Relaxed structures: Fm-3m CaO(100) on P-43m Cu3TaSe4(100)

5 cells of CaO(100) on 2 of Cu3TaSe4(100), with [031] along [011]; the film is strained by +4.9% and +4.9% in the plane and −2.1% along its normal. The learned potential PET-MAD placed the film on the substrate, for up to three pairs of terminations. DFT then relaxed up to 6 Å on each side of the interface, with the rest of the substrate held and the rest of the film rigid, and the same atoms of each slab alone.

The interface (40 Ca, 24 Cu, 40 O, 32 Se and 8 Ta atoms), relaxed in r2SCAN+rVV10:
144
Lattice="5.6194 5.6194 0 -5.6194 5.6194 0 0 0 53.76" pbc="T T F"
Cu 2.8 2.812 6.806
Se 1.371 1.375 7.935
Se -1.388 4.231 7.898
Se 4.24 4.24 7.933
Se 1.387 7.006 7.894
Ta 2.807 8.429 9.231
Cu -0.005 2.867 9.332
Cu -2.756 5.614 9.328
Cu 2.743 5.622 9.329
Cu 0 8.363 9.329
Ta 2.806 2.809 9.381
Se 4.202 7.028 10.691
Se 1.407 9.823 10.694
Se 1.39 4.224 10.77
Se -1.399 7.009 10.767
Cu -2.81 2.81 12.128
Cu 2.81 2.81 12.128
Se 1.397 1.397 13.526
Se -1.397 4.222 13.526
Se 4.222 4.222 13.526
Se 1.397 7.017 13.526
Ta -2.81 2.81 14.938
Cu 0 2.81 14.938
Ta 2.81 2.81 14.938
Cu -2.81 5.619 14.938
Cu 2.81 5.619 14.938
Cu 0 8.429 14.938
Se -1.397 1.397 16.351
Se -4.222 4.222 16.351
Se 1.397 4.222 16.351
Se -1.397 7.017 16.351
Cu -2.81 2.81 17.748
Cu 2.81 2.81 17.748
Se 1.397 1.397 19.145
Se -1.397 4.222 19.145
Se 4.222 4.222 19.145
Se 1.397 7.017 19.145
Ta -2.81 2.81 20.558
Cu 0 2.81 20.558
Ta 2.81 2.81 20.558
Cu -2.81 5.619 20.558
Cu 2.81 5.619 20.558
Cu 0 8.429 20.558
Se -1.397 1.397 21.97
Se -4.222 4.222 21.97
Se 1.397 4.222 21.97
Se -1.397 7.017 21.97
Cu -2.81 2.809 23.336
Cu 2.807 2.808 23.383
Se -1.373 4.21 24.716
Se 1.372 7.026 24.712
Se 4.184 4.238 24.78
Se -4.191 6.999 24.781
Cu 0.009 2.821 26.137
Cu -0.017 8.411 26.129
Ta 2.805 8.429 26.107
Ta 2.807 2.808 26.227
Cu -2.712 5.63 26.154
Cu 2.707 5.607 26.156
Se -4.221 4.24 27.521
Se 4.2 7.003 27.535
Se 1.37 4.19 27.602
Se -1.373 7.044 27.6
Cu 2.768 8.41 28.793
Ca 2.747 2.778 30.581
Ca -0.504 3.945 30.642
Ca -4.024 5.129 30.643
Ca 3.885 6.052 30.643
Ca 0.381 7.241 30.639
O 2.738 8.392 30.639
O 0.537 1.656 30.695
O 1.61 5.07 30.724
O -1.742 6.112 30.721
O -0.662 9.531 30.695
O 2.745 2.781 32.94
O -0.63 3.89 32.941
O -3.994 5.015 32.945
O 3.862 6.166 32.945
O 0.498 7.292 32.941
Ca 2.744 8.4 32.949
Ca 0.496 1.675 32.96
Ca 1.64 5.034 32.971
Ca -1.77 6.146 32.969
Ca -0.627 9.506 32.961
O 0.496 1.657 35.295
Ca 2.744 2.781 35.295
Ca -0.628 3.905 35.295
Ca -3.999 5.029 35.295
O 1.62 5.029 35.295
O -1.752 6.152 35.295
Ca 3.868 6.152 35.295
Ca 0.496 7.276 35.295
O 2.744 8.4 35.295
O -0.628 9.524 35.295
Ca 0.496 1.657 37.643
O 2.744 2.781 37.643
O -0.628 3.905 37.643
O -3.999 5.029 37.643
Ca 1.62 5.029 37.643
Ca -1.752 6.152 37.643
O 3.868 6.152 37.643
O 0.496 7.276 37.643
Ca 2.744 8.4 37.643
Ca -0.628 9.524 37.643
O 0.496 1.657 39.99
Ca 2.744 2.781 39.99
Ca -0.628 3.905 39.99
Ca -3.999 5.029 39.99
O 1.62 5.029 39.99
O -1.752 6.152 39.99
Ca 3.868 6.152 39.99
Ca 0.496 7.276 39.99
O 2.744 8.4 39.99
O -0.628 9.524 39.99
Ca 0.496 1.657 42.337
O 2.744 2.781 42.337
O -0.628 3.905 42.337
O -3.999 5.029 42.337
Ca 1.62 5.029 42.337
Ca -1.752 6.152 42.337
O 3.868 6.152 42.337
O 0.496 7.276 42.337
Ca 2.744 8.4 42.337
Ca -0.628 9.524 42.337
O 0.49 1.655 44.68
Ca 2.748 2.785 44.683
Ca -0.623 3.909 44.683
Ca -3.995 5.033 44.683
O 1.614 5.026 44.68
O -1.758 6.15 44.68
Ca 3.872 6.157 44.683
Ca 0.501 7.28 44.683
O 2.737 8.398 44.68
O -0.634 9.522 44.68
Ca 0.495 1.658 46.983
O 2.742 2.778 46.966
O -0.629 3.901 46.966
O -4.001 5.025 46.966
Ca 1.619 5.03 46.983
O 3.866 6.149 46.966
Ca -1.753 6.153 46.983
O 0.494 7.273 46.966
Ca 2.742 8.401 46.983
Ca -0.629 9.525 46.983

The strained slab of Fm-3m CaO(100) alone (40 Ca and 40 O atoms), relaxed in r2SCAN+rVV10:
80
Lattice="5.6194 5.6194 0 -5.6194 5.6194 0 0 0 30.24" pbc="T T F"
O 0.494 1.654 6.974
Ca 2.741 2.779 6.962
Ca -0.63 3.903 6.962
Ca -4.002 5.027 6.962
O 1.618 5.025 6.974
O -1.754 6.149 6.974
Ca 3.865 6.151 6.962
Ca 0.494 7.275 6.962
O 2.742 8.397 6.974
O -0.63 9.521 6.974
O 2.742 2.779 9.25
O -0.63 3.902 9.25
O -4.002 5.026 9.25
O 3.866 6.15 9.25
O 0.494 7.274 9.25
Ca 0.494 1.655 9.26
Ca 1.618 5.026 9.26
Ca -1.754 6.15 9.26
Ca 2.742 8.398 9.26
Ca -0.63 9.522 9.26
O 0.494 1.655 11.6
Ca 2.742 2.779 11.6
Ca -0.629 3.902 11.6
Ca -4.001 5.026 11.6
O 1.618 5.026 11.6
O -1.753 6.15 11.6
Ca 3.866 6.15 11.6
Ca 0.494 7.274 11.6
O 2.742 8.398 11.6
O -0.629 9.522 11.6
Ca 0.494 1.655 13.947
O 2.742 2.779 13.947
O -0.629 3.902 13.947
O -4.001 5.026 13.947
Ca 1.618 5.026 13.947
Ca -1.753 6.15 13.947
O 3.866 6.15 13.947
O 0.494 7.274 13.947
Ca 2.742 8.398 13.947
Ca -0.629 9.522 13.947
O 0.494 1.655 16.294
Ca 2.742 2.779 16.294
Ca -0.629 3.902 16.294
Ca -4.001 5.026 16.294
O 1.618 5.026 16.294
O -1.753 6.15 16.294
Ca 3.866 6.15 16.294
Ca 0.494 7.274 16.294
O 2.742 8.398 16.294
O -0.629 9.522 16.294
Ca 0.494 1.655 18.642
O 2.742 2.779 18.642
O -0.629 3.902 18.642
O -4.001 5.026 18.642
Ca 1.618 5.026 18.642
Ca -1.753 6.15 18.642
O 3.866 6.15 18.642
O 0.494 7.274 18.642
Ca 2.742 8.398 18.642
Ca -0.629 9.522 18.642
O 0.488 1.653 20.984
Ca 2.747 2.783 20.987
Ca -0.625 3.907 20.987
Ca -3.997 5.031 20.987
O 1.612 5.024 20.984
O -1.76 6.148 20.984
Ca 3.871 6.154 20.987
Ca 0.499 7.278 20.987
O 2.736 8.396 20.984
O -0.636 9.52 20.984
Ca 0.493 1.656 23.288
O 2.74 2.775 23.27
O -0.631 3.899 23.27
O -4.003 5.023 23.27
Ca 1.617 5.027 23.288
O 3.864 6.147 23.27
Ca -1.755 6.151 23.288
O 0.493 7.271 23.27
Ca 2.74 8.399 23.288
Ca -0.631 9.523 23.288
